Relaxed crystal structures

NaOH·2H2O (I4mm), relaxed in r2SCAN+rVV10:
{"group": "I4mm", "cell": {"a": 4.692, "c": 6.29}, "sites": [["Na", "2a", 0, 0, 0.785], ["O", "2a", 0, 0, 0.179], ["O", "4b", 0.5, 0, 0.0094], ["H", "2a", 0, 0, 0.3318], ["H", "8d", 0.3265, 0, 0.1015]]}
